Relaxed structures from a DFT study of these cases:
- interstitial O in Ru (P63/mmc)
- a neutral Ru vacancy in Ru (P63/mmc)
- O trapped at a vacancy in Ru (P63/mmc)
- O migration by the interstitial mechanism in Ru (P63/mmc)

They can include metastable forms, forms that only their symmetry keeps from distorting, and reference structures, such as a clean host or a free molecule. Many lattices were held, and may come from another functional. Learned potentials proposed many of the starting structures, and made any amorphous part.

A supercell (1 O and 96 Ru atoms), relaxed in r2SCAN:
97
Lattice="10.8188 0 0 -5.4094 9.3694 0 0 0 12.783" pbc="T T T"
Ru -0.001 1.562 0.681
Ru 2.711 1.555 1.04
Ru 8.106 1.554 1.04
Ru -1.351 3.914 1.04
Ru 1.349 3.913 1.04
Ru -4.049 8.586 1.04
Ru 4.046 8.586 1.04
Ru 5.408 1.557 1.066
Ru 4.052 3.902 1.067
Ru 6.765 3.901 1.067
Ru -2.702 6.248 1.066
Ru -0.001 6.24 1.067
Ru 2.7 6.248 1.066
Ru 5.408 6.251 1.067
Ru -1.358 8.591 1.067
Ru 1.356 8.591 1.067
O -0.001 1.561 2.559
Ru 4.059 0.789 3.198
Ru 6.758 0.789 3.198
Ru 2.708 3.126 3.199
Ru 5.408 3.12 3.193
Ru 8.109 3.126 3.199
Ru -1.362 5.464 3.198
Ru 1.36 5.464 3.198
Ru 4.053 5.467 3.193
Ru 6.763 5.467 3.193
Ru -2.712 7.801 3.198
Ru -0.001 7.808 3.191
Ru 2.709 7.801 3.198
Ru 5.408 7.803 3.2
Ru 1.517 0.685 3.323
Ru 9.3 0.685 3.323
Ru -0.001 3.314 3.323
Ru 5.408 1.561 5.329
Ru 4.057 3.905 5.333
Ru 6.759 3.904 5.333
Ru -2.705 6.246 5.329
Ru 2.704 6.246 5.329
Ru 5.408 6.245 5.334
Ru -0.001 6.256 5.333
Ru -1.345 8.583 5.333
Ru 1.343 8.583 5.334
Ru -0.001 1.561 5.363
Ru 2.732 1.573 5.36
Ru 8.085 1.573 5.36
Ru -1.378 3.922 5.36
Ru 1.376 3.922 5.36
Ru -4.054 8.558 5.36
Ru 4.052 8.557 5.36
Ru 1.358 0.777 7.458
Ru 4.065 0.777 7.461
Ru 6.752 0.777 7.461
Ru 9.459 0.777 7.458
Ru -0.001 3.131 7.458
Ru 2.711 3.127 7.463
Ru 5.408 3.124 7.457
Ru 8.106 3.127 7.463
Ru -1.355 5.474 7.461
Ru 1.353 5.474 7.461
Ru 4.057 5.465 7.457
Ru 6.76 5.465 7.457
Ru -2.698 7.802 7.461
Ru -0.001 7.807 7.464
Ru 2.696 7.802 7.461
Ru 5.408 7.8 7.464
Ru -0.001 1.561 9.576
Ru 2.719 1.567 9.574
Ru 5.409 1.563 9.587
Ru 8.099 1.567 9.574
Ru -1.365 3.913 9.574
Ru 1.364 3.914 9.574
Ru 4.06 3.906 9.585
Ru 6.757 3.906 9.585
Ru -2.707 6.245 9.587
Ru -0.001 6.249 9.594
Ru 2.705 6.245 9.587
Ru 5.409 6.242 9.585
Ru -4.055 8.573 9.574
Ru -1.351 8.587 9.594
Ru 1.349 8.587 9.594
Ru 4.053 8.573 9.574
Ru 1.412 0.746 11.636
Ru 9.405 0.746 11.636
Ru -0.001 3.193 11.636
Ru 4.057 0.783 11.714
Ru 6.759 0.783 11.713
Ru 2.712 3.128 11.707
Ru 5.408 3.125 11.722
Ru 8.105 3.127 11.707
Ru -1.356 5.465 11.713
Ru 1.354 5.465 11.714
Ru 4.058 5.464 11.722
Ru 6.759 5.464 11.722
Ru -2.707 7.805 11.714
Ru -0.001 7.808 11.727
Ru 2.705 7.805 11.714
Ru 5.408 7.798 11.707

A supercell (1 O and 95 Ru atoms), relaxed in r2SCAN:
96
Lattice="10.8188 0 0 -5.4094 9.3694 0 0 0 12.783" pbc="T T T"
Ru 2.742 1.562 1.046
Ru 8.077 1.562 1.046
Ru -1.372 3.936 1.046
Ru 1.372 3.936 1.046
Ru -4.04 8.556 1.046
Ru 4.039 8.556 1.046
Ru 5.409 1.556 1.067
Ru 4.058 3.904 1.059
Ru 6.761 3.904 1.059
Ru -2.7 6.249 1.067
Ru 0 6.247 1.063
Ru 2.7 6.249 1.067
Ru 5.409 6.245 1.059
Ru -1.352 8.588 1.064
Ru 1.352 8.588 1.063
O 0 1.562 2.046
Ru 1.397 0.755 3.194
Ru 4.049 0.779 3.195
Ru 6.769 0.779 3.195
Ru 9.421 0.755 3.194
Ru 2.713 3.128 3.181
Ru 5.409 3.125 3.199
Ru 8.105 3.128 3.181
Ru 0 3.174 3.194
Ru -1.347 5.46 3.195
Ru 1.347 5.46 3.195
Ru 4.059 5.465 3.199
Ru 6.76 5.465 3.199
Ru -2.707 7.816 3.195
Ru 0 7.808 3.201
Ru 2.706 7.815 3.195
Ru 5.409 7.798 3.181
Ru 2.701 1.561 5.317
Ru 5.409 1.562 5.328
Ru 8.117 1.561 5.317
Ru -1.35 3.902 5.317
Ru 1.35 3.901 5.317
Ru 4.054 3.903 5.33
Ru 6.764 3.903 5.33
Ru -2.705 6.246 5.328
Ru 0 6.247 5.33
Ru 2.705 6.246 5.327
Ru 5.409 6.25 5.33
Ru -4.058 8.592 5.317
Ru -1.352 8.589 5.33
Ru 1.352 8.589 5.33
Ru 4.058 8.592 5.316
Ru -0.001 1.561 5.362
Ru 1.355 0.779 7.463
Ru 4.054 0.782 7.452
Ru 6.764 0.782 7.452
Ru 9.463 0.779 7.463
Ru 0 3.127 7.463
Ru 2.703 3.122 7.478
Ru 5.409 3.125 7.454
Ru 8.116 3.122 7.478
Ru -1.352 5.463 7.452
Ru 1.351 5.463 7.452
Ru 4.058 5.465 7.454
Ru 6.761 5.465 7.454
Ru -2.707 7.81 7.452
Ru 0 7.808 7.457
Ru 2.707 7.81 7.452
Ru 5.409 7.81 7.479
Ru 0 1.562 9.613
Ru 2.701 1.557 9.591
Ru 5.409 1.563 9.581
Ru 8.117 1.557 9.59
Ru -1.347 3.903 9.591
Ru 1.346 3.903 9.59
Ru 4.057 3.904 9.59
Ru 6.762 3.904 9.59
Ru -2.706 6.246 9.581
Ru 0 6.245 9.585
Ru 2.706 6.246 9.581
Ru 5.409 6.246 9.59
Ru -4.055 8.594 9.591
Ru -1.354 8.589 9.586
Ru 1.353 8.589 9.585
Ru 4.055 8.594 9.591
Ru 1.332 0.792 11.721
Ru 4.064 0.778 11.711
Ru 6.755 0.778 11.711
Ru 9.487 0.793 11.72
Ru 0 3.099 11.721
Ru 2.698 3.119 11.728
Ru 5.409 3.124 11.71
Ru 8.121 3.119 11.728
Ru -1.354 5.472 11.711
Ru 1.353 5.472 11.711
Ru 4.058 5.465 11.71
Ru 6.76 5.465 11.71
Ru -2.699 7.803 11.711
Ru 0 7.808 11.715
Ru 2.699 7.803 11.711
Ru 5.409 7.815 11.728
